Relaxed structures: Pna21 BiInO3(110) on P4/nmm CaHBr(001)

1 cell of BiInO3(110) on 5 of CaHBr(001), with [001] along [120]; the film is strained by +4.7% and +3.2% in the plane and −2.9% along its normal. The learned potential PET-MAD placed the film on the substrate, for up to three pairs of terminations. DFT then relaxed up to 6 Å on each side of the interface, with the rest of the substrate held and the rest of the film rigid, and the same atoms of each slab alone.

The interface (20 Bi, 30 Br, 30 Ca, 30 H, 20 In and 60 O atoms), relaxed in r2SCAN+rVV10:
190
Lattice="3.8405 7.681 0 -7.681 3.8405 0 0 0 57.6" pbc="T T F"
Br -5.762 3.845 7.085
Br -1.922 3.845 7.085
Br 1.919 3.845 7.085
Br -1.922 7.685 7.085
Br 1.919 7.685 7.085
Ca -3.842 1.923 8.442
Ca -0.001 1.923 8.442
Ca -3.842 5.763 8.442
Ca -0.001 5.763 8.442
Ca -3.842 9.604 8.442
H -0.001 0.002 9.729
H -1.927 1.922 9.728
H -3.841 3.843 9.729
H -0.001 3.843 9.729
H -5.767 5.762 9.728
H -1.927 5.762 9.728
H 1.914 5.762 9.728
H -3.841 7.683 9.729
H -0.001 7.683 9.729
H -1.927 9.603 9.728
Ca -5.767 3.843 11.022
Ca -1.926 3.843 11.022
Ca 1.914 3.843 11.022
Ca -1.926 7.683 11.022
Ca 1.914 7.683 11.022
Br -3.841 1.92 12.322
Br 0 1.92 12.322
Br -3.84 5.761 12.322
Br 0 5.761 12.322
Br -3.841 9.601 12.322
Br -5.761 3.84 14.994
Br -1.92 3.841 14.994
Br 1.92 3.841 14.994
Br -1.92 7.681 14.994
Br 1.92 7.681 14.994
Ca -3.841 1.92 16.305
Ca 0 1.92 16.305
Ca -3.84 5.761 16.305
Ca 0 5.761 16.305
Ca -3.841 9.601 16.305
H 0 0 17.598
H -1.92 1.92 17.598
H -3.841 3.84 17.598
H 0 3.84 17.598
H -5.761 5.761 17.598
H -1.92 5.761 17.598
H 1.92 5.761 17.598
H -3.841 7.681 17.598
H 0 7.681 17.598
H -1.92 9.601 17.598
Ca -5.761 3.84 18.891
Ca -1.92 3.841 18.891
Ca 1.92 3.841 18.891
Ca -1.92 7.681 18.891
Ca 1.92 7.681 18.891
Br -3.841 1.92 20.202
Br 0 1.92 20.202
Br -3.84 5.761 20.202
Br 0 5.761 20.202
Br -3.841 9.601 20.202
Br -5.761 3.84 22.874
Br -1.92 3.841 22.874
Br 1.92 3.841 22.874
Br -1.92 7.681 22.874
Br 1.92 7.681 22.874
Ca 0 1.918 24.212
Ca -3.845 5.769 24.17
Ca 0.002 5.766 24.184
Ca -3.847 9.597 24.185
Ca 0.001 9.591 24.169
H -1.944 1.909 25.463
H -3.844 3.838 25.456
H 0.005 3.861 25.459
H -5.739 5.767 25.467
H -1.933 5.773 25.466
H 1.915 5.761 25.486
H -3.842 7.681 25.485
H -0.004 7.68 25.485
H -1.915 9.588 25.465
H -3.849 11.498 25.46
Ca -5.759 3.818 26.721
Ca -1.929 3.85 26.707
Ca 1.927 3.861 26.788
Ca -1.923 7.686 26.774
Ca 1.907 7.661 26.792
Br 0.005 1.908 27.924
Br -3.844 1.936 28.129
Br -3.838 5.746 28.121
Br -0.037 5.75 28.124
Br -3.825 9.61 28.13
O 0.727 3.265 30.801
Bi -1.371 3.069 30.855
O -1.128 1.036 30.954
Bi -5.772 5.087 31.115
O -4.003 3.84 31.948
O -4.567 6.579 32.002
O -2.976 9.97 32.393
In 2.982 7.555 32.621
In 1.285 3.933 32.691
O 1.537 5.971 32.682
In -0.899 9.693 32.709
O -1.175 4.124 32.764
In -2.864 5.594 32.807
O -6.844 5.222 32.934
O -1.711 7.363 33.191
O 0.851 8.666 33.284
Bi 0.181 6.889 34.254
Bi -3.445 8.918 34.357
O 1.611 3.452 34.701
O -3.621 5.199 34.707
O 3.183 7.041 34.696
O -1.565 9.967 34.715
Bi -5.906 5.112 34.993
Bi -2.001 3.105 35.097
O -1.025 4.778 35.999
O -0.375 2.003 36.113
O 0.585 8.081 36.297
O -2.608 7.906 36.426
In 0.884 3.865 36.693
In -2.975 5.789 36.658
In 2.82 7.702 36.655
In -1.008 9.607 36.689
O -3.377 3.489 36.921
O -5.155 6.148 37.051
O 2.006 5.604 37.319
O -2.991 10.601 37.314
Bi 0.201 6.928 38.405
Bi -3.724 8.846 38.366
O 0.083 3.47 38.63
O 2.035 8.123 38.642
O -2.379 5.53 38.68
O -1.085 8.868 38.692
Bi -2.247 3.344 38.919
Bi -6.036 5.202 38.955
O -4.374 3.994 40
O -5.063 6.838 40.005
O -3.49 10.118 40.271
O 0.999 6.103 40.4
In 0.631 3.986 40.633
In -1.255 9.739 40.63
In -3.19 5.903 40.667
In 2.599 7.804 40.663
O 0.23 1.686 40.896
O -1.548 4.345 41.026
O -2.069 7.642 41.293
O 0.616 8.797 41.289
Bi -0.118 7.042 42.34
Bi -3.873 8.965 42.379
O -3.991 5.508 42.605
O -2.039 10.161 42.616
O 1.228 3.726 42.654
O 2.522 7.065 42.667
Bi -2.43 3.398 42.93
Bi -6.321 5.381 42.893
O -0.768 2.191 43.974
O -1.456 5.035 43.979
O 0.117 8.315 44.246
O -3.075 8.14 44.375
In 0.416 4.099 44.642
In -3.443 6.023 44.607
In 2.352 7.936 44.604
In -1.476 9.841 44.638
O -3.845 3.723 44.87
O -5.622 6.382 45.001
O 1.617 5.807 45.184
O -3.453 10.802 45.296
Bi -4.202 9.018 46.214
Bi -0.253 7.078 46.314
O -0.314 3.967 46.609
O -2.805 5.791 46.573
O 1.594 8.253 46.61
O -1.57 8.957 46.589
Bi -2.575 3.648 46.946
Bi -6.335 5.376 47.049
O -4.801 4.085 48.046
O -5.27 6.952 48.027
O 0.34 6.414 48.393
In -1.695 9.811 48.491
O -3.897 10.287 48.55
In -3.395 6.211 48.583
In 2.183 8.32 48.621
O -0.176 2.05 48.659
In 0.15 4.17 48.696
O -2.004 4.668 48.907
O 0.142 9.059 49.287
O -2.398 7.887 49.386
Bi -0.311 7.224 50.232
O 1.271 4.655 50.344
O 1.967 7.443 50.506
Bi -4.629 9.479 50.463

The strained slab of Pna21 BiInO3(110) alone (20 Bi, 20 In and 60 O atoms), relaxed in r2SCAN+rVV10:
100
Lattice="3.8405 7.681 0 -7.681 3.8405 0 0 0 33.6" pbc="T T F"
O 0.72 3.267 6.939
Bi -1.368 3.056 6.979
O -1.089 1.038 7.105
Bi -5.762 5.127 7.233
O -4.006 3.856 8.086
O -4.564 6.6 8.151
O -2.975 9.946 8.548
In 1.274 3.942 8.833
O 1.542 5.976 8.829
In 3.006 7.541 8.762
O -1.176 4.12 8.881
In -0.899 9.722 8.871
In -2.868 5.589 8.96
O -6.809 5.198 9.06
O -1.728 7.354 9.375
O 0.836 8.676 9.428
Bi 0.186 6.895 10.401
Bi -3.445 8.905 10.508
O 1.587 3.447 10.844
O 3.184 7.049 10.843
O -3.639 5.2 10.858
O -1.573 9.973 10.873
Bi -5.906 5.109 11.134
Bi -2.001 3.098 11.256
O -1.03 4.779 12.148
O -0.394 2.007 12.279
O 0.582 8.078 12.448
O -2.61 7.903 12.577
In 0.882 3.862 12.844
In -2.977 5.786 12.809
In 2.817 7.698 12.806
In -1.01 9.604 12.84
O -3.379 3.486 13.072
O -5.157 6.145 13.203
O 2.003 5.601 13.47
O -2.993 10.597 13.465
Bi -3.727 8.842 14.517
Bi 0.199 6.925 14.556
O 0.08 3.467 14.781
O -2.381 5.526 14.831
O 2.033 8.12 14.793
O -1.087 8.865 14.843
Bi -2.249 3.341 15.07
Bi -6.039 5.198 15.107
O -4.377 3.991 16.151
O -5.065 6.835 16.156
O -3.492 10.115 16.423
O 0.996 6.1 16.551
In 0.629 3.983 16.784
In -3.193 5.899 16.818
In 2.596 7.801 16.814
In -1.257 9.736 16.781
O 0.228 1.683 17.047
O -1.55 4.341 17.177
O -2.071 7.638 17.444
O 0.613 8.794 17.44
Bi -0.12 7.039 18.491
Bi -3.875 8.962 18.53
O 1.225 3.723 18.805
O -3.994 5.504 18.756
O 2.519 7.062 18.818
O -2.042 10.157 18.767
Bi -6.324 5.378 19.044
Bi -2.432 3.395 19.081
O -0.77 2.188 20.126
O -1.459 5.032 20.131
O 0.114 8.312 20.397
O -3.078 8.137 20.526
In 0.414 4.096 20.793
In -3.445 6.02 20.758
In 2.349 7.932 20.755
In -1.478 9.838 20.789
O -3.847 3.72 21.021
O -5.625 6.378 21.152
O 1.615 5.803 21.335
O -3.455 10.799 21.447
Bi -4.205 9.015 22.365
Bi -0.256 7.075 22.465
O -2.808 5.787 22.724
O -1.572 8.954 22.741
O -0.316 3.964 22.761
O 1.592 8.249 22.761
Bi -2.578 3.644 23.097
Bi -6.337 5.373 23.2
O -4.804 4.081 24.197
O -5.272 6.949 24.178
O 0.337 6.411 24.544
In -1.698 9.808 24.643
In -3.398 6.207 24.734
O -3.899 10.284 24.701
O -0.179 2.046 24.81
In 0.147 4.166 24.847
In 2.181 8.317 24.772
O -2.007 4.664 25.058
O 0.14 9.056 25.438
O -2.4 7.883 25.537
Bi -0.314 7.22 26.384
O 1.268 4.651 26.495
Bi -4.631 9.475 26.614
O 1.964 7.439 26.657

The interface (20 Bi, 30 Br, 30 Ca, 30 H, 20 In and 60 O atoms), relaxed in r2SCAN+rVV10:
190
Lattice="3.8405 7.681 0 -7.681 3.8405 0 0 0 57.6" pbc="T T F"
Br -5.762 3.845 7.196
Br -1.922 3.845 7.196
Br 1.919 3.845 7.196
Br -1.922 7.685 7.196
Br 1.919 7.685 7.196
Ca -3.842 1.923 8.553
Ca -0.001 1.923 8.553
Ca -3.842 5.763 8.553
Ca -0.001 5.763 8.553
Ca -3.842 9.604 8.553
H -0.001 0.002 9.84
H -1.927 1.922 9.839
H -3.841 3.843 9.84
H -0.001 3.843 9.84
H -5.767 5.762 9.839
H -1.927 5.762 9.839
H 1.914 5.762 9.839
H -3.841 7.683 9.84
H -0.001 7.683 9.84
H -1.927 9.603 9.839
Ca -5.767 3.843 11.134
Ca -1.926 3.843 11.134
Ca 1.914 3.843 11.134
Ca -1.926 7.683 11.134
Ca 1.914 7.683 11.134
Br -3.841 1.92 12.434
Br 0 1.92 12.434
Br -3.84 5.761 12.434
Br 0 5.761 12.434
Br -3.841 9.601 12.434
Br -5.761 3.84 15.105
Br -1.92 3.841 15.105
Br 1.92 3.841 15.105
Br -1.92 7.681 15.105
Br 1.92 7.681 15.105
Ca -3.841 1.92 16.417
Ca 0 1.92 16.417
Ca -3.84 5.761 16.417
Ca 0 5.761 16.417
Ca -3.841 9.601 16.417
H 0 0 17.709
H -1.92 1.92 17.709
H -3.841 3.84 17.709
H 0 3.84 17.709
H -5.761 5.761 17.709
H -1.92 5.761 17.709
H 1.92 5.761 17.709
H -3.841 7.681 17.709
H 0 7.681 17.709
H -1.92 9.601 17.709
Ca -5.761 3.84 19.002
Ca -1.92 3.841 19.002
Ca 1.92 3.841 19.002
Ca -1.92 7.681 19.002
Ca 1.92 7.681 19.002
Br -3.841 1.92 20.314
Br 0 1.92 20.314
Br -3.84 5.761 20.314
Br 0 5.761 20.314
Br -3.841 9.601 20.314
Br -5.761 3.84 22.985
Br -1.92 3.841 22.985
Br 1.92 3.841 22.985
Br -1.92 7.681 22.985
Br 1.92 7.681 22.985
Ca -3.83 1.921 24.269
Ca 0 1.933 24.317
Ca -3.841 5.773 24.306
Ca -0.003 5.753 24.301
Ca -3.842 9.588 24.273
H -3.838 11.494 25.55
H -1.938 1.93 25.578
H -3.824 3.835 25.584
H 0.002 3.857 25.605
H 1.93 5.744 25.58
H -5.754 5.777 25.583
H -1.925 5.767 25.589
H -3.842 7.699 25.606
H -0.007 7.687 25.566
H -1.906 9.588 25.574
Ca -5.749 3.819 26.797
Ca 1.907 7.648 26.816
Ca -1.916 3.872 26.908
Ca 1.924 3.878 26.95
Ca -1.91 7.685 26.877
Br -0.006 1.857 28.025
Br -3.857 5.786 28.166
Br 0.008 5.797 28.213
Br 0.035 9.577 28.234
Br -3.798 9.645 28.263
O 1.206 3.29 30.689
O -1.925 4.13 30.673
Bi -0.643 2.471 31.087
Bi -4.437 4.096 31.052
O -6.348 4.589 32.058
O -3.789 5.806 32.054
O -2.204 9.116 32.29
O -0.265 6.619 32.354
In -1.727 5.182 32.482
In -5.593 6.921 32.545
In -0.158 8.676 32.62
O -3.554 3.033 32.689
In -3.653 10.651 32.668
O -0.316 3.445 32.997
O 2.137 7.779 33.111
O -4.853 8.821 33.219
Bi 1.089 6.239 34.202
Bi -2.868 8.161 34.332
O -2.361 5.226 34.539
O -5.455 6.095 34.525
O -0.43 8.195 34.645
O -2.908 10.333 34.646
Bi -4.241 4.192 34.793
Bi -0.555 2.173 34.921
O -2.462 2.778 35.922
O 0.204 3.897 35.945
O 1.896 7.159 36.186
O -4.009 8.341 36.314
In -5.482 6.777 36.547
In 0.251 8.719 36.544
In -1.656 4.869 36.581
In -3.609 10.641 36.577
O 0.599 1.235 36.81
O -3.888 5.248 36.94
O -0.938 6.81 37.207
O -1.624 9.651 37.203
Bi 1.204 6.161 38.293
Bi -2.588 8.011 38.254
O -1.492 3.991 38.519
O 1.059 8.345 38.53
O -6.048 7.098 38.568
O -4.154 10.136 38.581
Bi -0.195 2.051 38.807
Bi -4.116 3.975 38.844
O -6.079 4.58 39.889
O -3.391 5.736 39.894
O -1.71 8.962 40.16
O 0.065 6.304 40.289
In -1.408 4.74 40.521
In -3.355 10.523 40.519
In -5.263 6.672 40.556
In 0.466 8.604 40.552
O -3.007 3.038 40.785
O 0.186 3.211 40.915
O 2.45 7.614 41.177
O -4.544 8.613 41.182
Bi 1.486 5.974 42.229
Bi -2.403 7.964 42.268
O -1.974 5.061 42.543
O -5.098 5.794 42.493
O -2.547 10.148 42.505
O -0.079 8.099 42.555
Bi -0.042 1.938 42.819
Bi -3.801 3.855 42.782
O -2.004 2.543 43.863
O 0.684 3.699 43.868
O 2.364 6.925 44.135
O -3.541 8.107 44.263
In -1.188 4.635 44.53
In -5.015 6.543 44.496
In 0.719 8.485 44.493
In -3.141 10.407 44.526
O -6.614 4.842 44.759
O -3.42 5.014 44.889
O -1.166 9.394 45.145
O -0.467 6.578 45.164
Bi -2.106 7.753 46.179
Bi 1.713 6.011 46.302
O -1.161 3.787 46.434
O -5.682 6.93 46.428
O 1.42 8.144 46.541
O -3.698 10.003 46.551
Bi 0.234 1.814 46.744
Bi -3.697 3.85 46.884
O -5.718 4.457 47.846
O -3.089 5.638 47.948
O -1.248 8.672 48.135
In -4.981 6.565 48.416
In -0.949 4.283 48.458
O 0.406 5.853 48.454
In -2.967 10.409 48.531
In 1.02 8.664 48.576
O -2.56 3.01 48.722
O 0.599 2.879 48.778
O 2.753 7.372 49.007
O -4.399 8.444 49.085
Bi 1.774 5.897 50.096
Bi -1.772 7.94 50.108
O 0.335 7.881 50.377
O -2.25 9.896 50.393

The strained slab of Pna21 BiInO3(110) alone (20 Bi, 20 In and 60 O atoms), relaxed in r2SCAN+rVV10:
100
Lattice="3.8405 7.681 0 -7.681 3.8405 0 0 0 33.6" pbc="T T F"
O 1.236 3.346 6.946
O -1.905 4.202 6.962
Bi -0.61 2.543 7.244
Bi -4.356 4.19 7.24
O -6.277 4.611 8.279
O -3.752 5.851 8.322
O -2.258 9.104 8.538
O -0.241 6.659 8.594
In -1.687 5.212 8.771
In -5.606 6.903 8.812
O -3.6 3.049 8.872
In -0.229 8.71 8.863
In -3.599 10.69 8.927
O -0.333 3.388 9.214
O 2.222 7.774 9.369
O -4.829 8.776 9.521
Bi 1.104 6.3 10.458
Bi -2.939 8.158 10.583
O -2.349 5.215 10.801
O -5.428 6.082 10.795
O -0.33 8.189 10.884
O -2.893 10.328 10.912
Bi -4.237 4.192 11.044
Bi -0.569 2.165 11.184
O -2.457 2.778 12.194
O 0.206 3.893 12.196
O 1.897 7.156 12.45
O -4.008 8.338 12.579
In -1.655 4.867 12.846
In -5.481 6.774 12.811
In 0.252 8.717 12.808
In -3.608 10.639 12.842
O 0.6 1.232 13.074
O -3.887 5.246 13.205
O -0.937 6.807 13.472
O -1.623 9.648 13.467
Bi -2.587 8.008 14.519
Bi 1.205 6.158 14.558
O -1.491 3.989 14.783
O -6.047 7.095 14.833
O 1.06 8.342 14.795
O -4.153 10.134 14.845
Bi -0.194 2.049 15.072
Bi -4.115 3.972 15.108
O -6.078 4.578 16.153
O -3.39 5.733 16.158
O -1.71 8.96 16.424
O 0.066 6.301 16.553
In -1.407 4.737 16.786
In -5.262 6.67 16.82
In 0.467 8.601 16.816
In -3.354 10.52 16.783
O -3.006 3.036 17.049
O 0.187 3.208 17.179
O 2.451 7.611 17.442
O -4.543 8.61 17.446
Bi 1.487 5.971 18.493
Bi -2.402 7.961 18.532
O -1.973 5.058 18.807
O -5.097 5.792 18.758
O -0.078 8.097 18.82
O -2.546 10.146 18.769
Bi -3.801 3.852 19.046
Bi -0.041 1.935 19.083
O -2.003 2.541 20.127
O 0.684 3.696 20.133
O 2.365 6.922 20.399
O -3.541 8.104 20.528
In -1.187 4.633 20.795
In -5.014 6.54 20.76
In 0.72 8.483 20.757
In -3.14 10.405 20.791
O -6.613 4.839 21.023
O -3.419 5.012 21.154
O -0.466 6.575 21.428
O -1.165 9.391 21.41
Bi -2.105 7.751 22.443
Bi 1.714 6.008 22.567
O -1.16 3.784 22.698
O -5.681 6.928 22.692
O 1.421 8.141 22.805
O -3.697 10.001 22.815
Bi 0.235 1.811 23.008
Bi -3.697 3.848 23.148
O -5.717 4.455 24.111
O -3.088 5.635 24.213
O -1.247 8.669 24.399
In -0.948 4.28 24.723
O 0.407 5.851 24.718
In -4.98 6.562 24.681
In 1.021 8.662 24.841
In -2.966 10.406 24.795
O 0.6 2.877 25.042
O -2.559 3.007 24.987
O 2.754 7.37 25.272
O -4.398 8.442 25.349
Bi 1.775 5.894 26.36
Bi -1.771 7.938 26.373
O 0.336 7.878 26.642
O -2.249 9.894 26.657

The interface (20 Bi, 30 Br, 30 Ca, 30 H, 20 In and 60 O atoms), relaxed in r2SCAN+rVV10:
190
Lattice="3.8405 7.681 0 -7.681 3.8405 0 0 0 57.6" pbc="T T F"
Br -5.762 3.845 6.781
Br -1.922 3.845 6.781
Br 1.919 3.845 6.781
Br -1.922 7.685 6.781
Br 1.919 7.685 6.781
Ca -3.842 1.923 8.138
Ca -0.001 1.923 8.138
Ca -3.842 5.763 8.138
Ca -0.001 5.763 8.138
Ca -3.842 9.604 8.138
H -0.001 0.002 9.425
H -1.927 1.922 9.424
H -3.841 3.843 9.425
H -0.001 3.843 9.425
H -5.767 5.762 9.424
H -1.927 5.762 9.424
H 1.914 5.762 9.424
H -3.841 7.683 9.425
H -0.001 7.683 9.425
H -1.927 9.603 9.424
Ca -5.767 3.843 10.719
Ca -1.926 3.843 10.719
Ca 1.914 3.843 10.719
Ca -1.926 7.683 10.719
Ca 1.914 7.683 10.719
Br -3.841 1.92 12.019
Br 0 1.92 12.019
Br -3.84 5.761 12.019
Br 0 5.761 12.019
Br -3.841 9.601 12.019
Br -5.761 3.84 14.69
Br -1.92 3.841 14.69
Br 1.92 3.841 14.69
Br -1.92 7.681 14.69
Br 1.92 7.681 14.69
Ca -3.841 1.92 16.002
Ca 0 1.92 16.002
Ca -3.84 5.761 16.002
Ca 0 5.761 16.002
Ca -3.841 9.601 16.002
H 0 0 17.294
H -1.92 1.92 17.294
H -3.841 3.84 17.294
H 0 3.84 17.294
H -5.761 5.761 17.294
H -1.92 5.761 17.294
H 1.92 5.761 17.294
H -3.841 7.681 17.294
H 0 7.681 17.294
H -1.92 9.601 17.294
Ca -5.761 3.84 18.587
Ca -1.92 3.841 18.587
Ca 1.92 3.841 18.587
Ca -1.92 7.681 18.587
Ca 1.92 7.681 18.587
Br -3.841 1.92 19.899
Br 0 1.92 19.899
Br -3.84 5.761 19.899
Br 0 5.761 19.899
Br -3.841 9.601 19.899
Br -5.761 3.84 22.57
Br -1.92 3.841 22.57
Br 1.92 3.841 22.57
Br -1.92 7.681 22.57
Br 1.92 7.681 22.57
Ca -3.837 1.92 23.871
Ca -0.002 1.924 23.875
Ca -3.838 5.759 23.895
Ca 0 5.757 23.88
Ca -3.847 9.6 23.858
H -1.917 1.919 25.165
H -3.839 3.825 25.16
H -0.001 3.838 25.174
H -5.772 5.762 25.156
H -1.909 5.756 25.157
H 1.924 5.759 25.172
H -3.847 7.699 25.158
H 0.006 7.681 25.155
H 3.837 7.673 25.159
H -1.931 9.604 25.155
Ca -5.771 3.836 26.422
Ca -1.918 7.694 26.423
Ca 1.93 7.683 26.447
Ca -1.919 3.825 26.47
Ca 1.916 3.839 26.46
Br -3.817 5.779 27.678
Br 0.006 1.912 27.804
Br -0.018 5.777 27.767
Br -3.848 9.601 27.839
Br -0.002 9.571 27.775
Bi -5.095 4.26 30.359
O -3.107 4.029 30.735
O -5.301 6.259 30.701
Bi 0.973 5.261 31.206
O -0.768 6.265 31.936
O 1.853 7.157 32.04
O -0.054 3.585 32.2
O -6.209 4.004 32.265
In -2.033 4.535 32.423
In -5.735 6.39 32.696
In -0.02 8.158 32.667
In -3.811 10.184 32.705
O -5.225 8.512 32.811
O -2.093 8.867 33.066
O -3.14 2.416 33.278
O -3.842 5.34 33.32
Bi -4.745 3.666 34.285
Bi -1.097 2.01 34.35
O -1.325 4.114 34.568
O -6.419 5.94 34.62
O -0.008 7.373 34.623
O 3.215 6.72 34.668
Bi -2.437 7.45 34.824
Bi 1.461 5.447 34.9
O -4.566 8.045 35.932
O -1.806 9.145 36.01
O -3.971 4.691 36.204
O -2.195 2.033 36.333
In -1.795 4.333 36.596
In -5.615 6.252 36.563
In 0.172 8.15 36.566
In -3.683 10.082 36.6
O -1.427 6.448 36.829
O 1.767 6.621 36.959
O 0.19 3.343 37.221
O -6.805 4.342 37.226
Bi -0.774 1.703 38.273
Bi -4.663 3.693 38.312
O -4.807 5.877 38.549
O -3.518 9.204 38.538
O -2.34 3.828 38.599
O -0.394 8.471 38.587
Bi -2.221 7.265 38.826
Bi 1.538 5.348 38.863
O -0.424 5.953 39.907
O 2.264 7.109 39.912
O 0.104 2.654 40.179
O -5.802 3.836 40.308
In -1.541 4.214 40.537
In -3.434 9.953 40.54
In -5.401 6.136 40.57
In 0.392 8.045 40.574
O -5.034 8.252 40.803
O -1.84 8.424 40.933
O -2.73 2.305 41.201
O -3.417 5.146 41.196
Bi -4.38 3.506 42.247
Bi -0.589 1.656 42.286
O -0.733 3.84 42.523
O 0.556 7.167 42.512
O -5.946 5.631 42.574
O -4 10.274 42.561
Bi 1.853 5.228 42.801
Bi -2.068 7.151 42.837
O -4.031 7.756 43.882
O -1.343 8.912 43.887
O -3.503 4.457 44.153
O -1.727 1.799 44.282
In -1.327 4.099 44.545
In -5.148 6.018 44.511
In 0.64 7.916 44.514
In -3.215 9.848 44.549
O -0.959 6.214 44.778
O 2.234 6.387 44.908
O 0.654 3.121 45.103
O -6.304 4.111 45.187
Bi -4.219 3.527 46.241
Bi -0.303 1.544 46.262
O -1.903 3.549 46.481
O -4.31 5.691 46.45
O 0.183 8.166 46.538
O -3.027 9.021 46.513
Bi 1.918 5.156 46.825
Bi -1.631 7.068 46.768
O -0.087 5.693 47.82
O 2.69 6.909 47.771
O 0.603 2.695 48.022
O -5.472 3.85 48.351
In -1.185 3.94 48.427
In -4.999 5.991 48.428
In -3.025 9.849 48.445
In 0.956 7.849 48.687
O -4.68 8.037 48.899
O -0.986 8.887 48.91
O -3.119 4.837 49.047
O -2.256 2.213 49.154
Bi -4.087 3.014 49.917
O 1.199 6.68 50.363
O -3.392 10.101 50.44
Bi 2.568 5.257 50.817

The strained slab of Pna21 BiInO3(110) alone (20 Bi, 20 In and 60 O atoms), relaxed in r2SCAN+rVV10:
100
Lattice="3.8405 7.681 0 -7.681 3.8405 0 0 0 33.6" pbc="T T F"
Bi -5.068 4.277 6.544
O -5.273 6.262 6.921
O -3.116 4.013 7.014
Bi 0.963 5.302 7.442
O -0.773 6.273 8.216
O 1.84 7.165 8.306
O -0.026 3.612 8.449
O -6.21 3.997 8.432
In -2.03 4.533 8.684
In -5.75 6.411 8.903
In -0.057 8.174 8.936
In -3.803 10.193 8.937
O -5.227 8.53 9.018
O -2.122 8.851 9.337
O -3.097 2.39 9.536
O -3.816 5.38 9.567
Bi -1.184 1.988 10.597
Bi -4.815 3.789 10.553
O -1.309 4.104 10.824
O -6.281 5.765 10.838
O 3.227 6.717 10.912
O 0.129 7.373 10.877
Bi 1.428 5.518 11.113
Bi -2.529 7.452 11.099
O -4.513 8.013 12.168
O -1.812 9.138 12.263
O -3.981 4.694 12.453
O -2.206 2.036 12.582
In -1.805 4.336 12.845
In -5.626 6.255 12.812
In 0.161 8.153 12.814
In -3.693 10.086 12.849
O -1.438 6.451 13.078
O 1.756 6.624 13.208
O 0.179 3.346 13.47
O -6.816 4.345 13.475
Bi -0.785 1.706 14.522
Bi -4.674 3.696 14.561
O -2.35 3.831 14.848
O -4.818 5.88 14.798
O -0.404 8.474 14.836
O -3.529 9.208 14.787
Bi 1.528 5.351 15.111
Bi -2.232 7.268 15.075
O -0.435 5.956 16.156
O 2.253 7.112 16.161
O 0.093 2.657 16.428
O -5.812 3.839 16.556
In -1.552 4.218 16.786
In -5.412 6.139 16.819
In 0.381 8.048 16.823
In -3.445 9.956 16.789
O -5.044 8.255 17.052
O -1.851 8.427 17.182
O -2.741 2.308 17.45
O -3.427 5.149 17.445
Bi -0.6 1.659 18.535
Bi -4.391 3.509 18.496
O -0.744 3.843 18.772
O -5.957 5.635 18.823
O 0.546 7.17 18.761
O -4.011 10.277 18.81
Bi 1.842 5.231 19.05
Bi -2.079 7.154 19.086
O -4.042 7.76 20.131
O -1.354 8.915 20.136
O -3.514 4.46 20.402
O -1.738 1.802 20.531
In -1.337 4.102 20.794
In -5.158 6.021 20.761
In 0.629 7.919 20.763
In -3.225 9.852 20.798
O -0.97 6.217 21.027
O 2.224 6.39 21.157
O 0.643 3.124 21.352
O -6.315 4.114 21.436
Bi -0.314 1.547 22.511
Bi -4.23 3.53 22.49
O -1.913 3.552 22.73
O -4.321 5.694 22.699
O 0.172 8.169 22.787
O -3.038 9.024 22.762
Bi -1.642 7.071 23.017
Bi 1.908 5.159 23.074
O 2.68 6.912 24.02
O -0.097 5.696 24.069
O 0.592 2.698 24.271
O -5.483 3.853 24.6
In -1.196 3.944 24.676
In -5.009 5.995 24.677
In -3.036 9.852 24.694
In 0.946 7.852 24.936
O -4.691 8.04 25.148
O -0.996 8.89 25.159
O -3.13 4.84 25.296
O -2.267 2.216 25.403
Bi -4.097 3.018 26.166
O 1.189 6.683 26.612
O -3.402 10.104 26.689
Bi 2.558 5.26 27.066
